Relaxed structures: I41/a CaWO4(001) on Fm-3m LiBr(100)

1 cell of CaWO4(001) on 2 of LiBr(100), with [010] along [001]; the film is strained by +4.2% and +4.2% in the plane and −3.2% along its normal. The learned potential PET-MAD placed the film on the substrate, for up to three pairs of terminations. DFT then relaxed up to 6 Å on each side of the interface, with the rest of the substrate held and the rest of the film rigid, and the same atoms of each slab alone.

The interface (14 Br, 7 Ca, 14 Li, 28 O and 7 W atoms), relaxed in r2SCAN+rVV10:
70
Lattice="3.8478 3.8478 0 -3.8478 3.8478 0 0 0 50.4" pbc="T T F"
Br -1.922 5.768 6.962
Br 1.925 5.768 6.962
Li 0.002 0.001 7.197
Li 0.002 3.849 7.197
Li -1.912 1.931 9.676
Li -1.912 5.779 9.676
Br 0.002 3.845 9.759
Br 0.002 7.692 9.759
Li 0 0 12.442
Br -1.924 1.924 12.442
Br 1.924 1.924 12.442
Li 0 3.848 12.442
Br 0 0 15.163
Li -1.924 1.924 15.163
Li 1.924 1.924 15.163
Br 0 3.848 15.163
Li 0 0 17.884
Br -1.924 1.924 17.884
Br 1.924 1.924 17.884
Li 0 3.848 17.884
Li -1.909 1.984 20.593
Br 3.806 3.838 20.588
Br 0.04 3.863 20.589
Li -1.941 5.724 20.591
Br -1.869 2.101 23.315
Li 3.695 3.794 23.279
Li 0.148 3.917 23.28
Br -1.982 5.601 23.317
O 3.404 3.704 25.208
O 0.441 3.999 25.209
Ca -1.928 3.85 26.12
W 1.922 3.85 26.172
O 1.663 2.297 27.075
O 2.178 5.403 27.076
O -0.309 4.274 27.871
O 0.298 7.274 27.869
Ca -0.005 1.929 28.825
W -0.008 5.775 28.821
O 1.456 5.451 29.805
O -1.472 6.103 29.803
O -0.455 3.548 30.587
O -3.409 4.157 30.587
W -1.932 3.85 31.567
Ca 1.918 3.851 31.566
O -2.23 2.369 32.546
O -1.623 5.328 32.545
O -0.305 0.446 33.31
O 0.301 3.404 33.313
W -0.008 1.926 34.291
Ca -0.006 5.775 34.291
O 1.47 1.623 35.272
O -1.486 2.234 35.269
O 3.393 3.548 36.037
O 0.439 4.157 36.037
W 1.916 3.85 37.017
Ca -1.93 3.851 37.016
O 1.618 2.369 37.996
O 2.224 5.328 37.995
O -0.336 4.301 38.788
O 0.328 7.244 38.788
Ca -0.006 1.925 39.797
W -0.009 5.774 39.755
O 1.49 5.475 40.701
O -1.506 6.073 40.705
O -0.343 3.555 41.576
O -3.521 4.143 41.571
W -1.935 3.843 42.449
Ca 1.912 3.85 42.38
O -2.133 2.39 43.422
O -1.737 5.287 43.432

The strained slab of I41/a CaWO4(001) alone (7 Ca, 28 O and 7 W atoms), relaxed in r2SCAN+rVV10:
42
Lattice="3.8478 3.8478 0 -3.8478 3.8478 0 0 0 32" pbc="T T F"
O 3.343 3.663 6.904
O 0.479 4.046 6.906
W 1.912 3.854 7.902
Ca -1.933 3.854 7.957
O 1.632 2.26 8.777
O 2.194 5.447 8.779
O -0.289 4.271 9.612
O 0.271 7.284 9.611
Ca -0.009 1.93 10.541
W -0.009 5.778 10.561
O 1.457 5.46 11.539
O -1.475 6.098 11.538
O -0.456 3.55 12.322
O -3.41 4.159 12.322
W -1.933 3.852 13.303
Ca 1.917 3.853 13.302
O -2.231 2.371 14.281
O -1.625 5.33 14.28
O -0.306 0.448 15.046
O 0.3 3.405 15.049
W -0.009 1.928 16.026
Ca -0.007 5.777 16.026
O 1.469 1.625 17.007
O -1.488 2.236 17.005
O 3.392 3.55 17.773
O 0.438 4.159 17.773
Ca -1.931 3.853 18.752
W 1.915 3.852 18.753
O 1.617 2.371 19.732
O 2.223 5.33 19.731
O -0.337 4.303 20.524
O 0.327 7.246 20.524
Ca -0.008 1.927 21.533
W -0.01 5.775 21.491
O 1.489 5.477 22.437
O -1.507 6.075 22.44
O -0.344 3.557 23.312
O -3.522 4.145 23.307
Ca 1.911 3.852 24.115
W -1.936 3.845 24.184
O -2.134 2.392 25.157
O -1.738 5.289 25.167
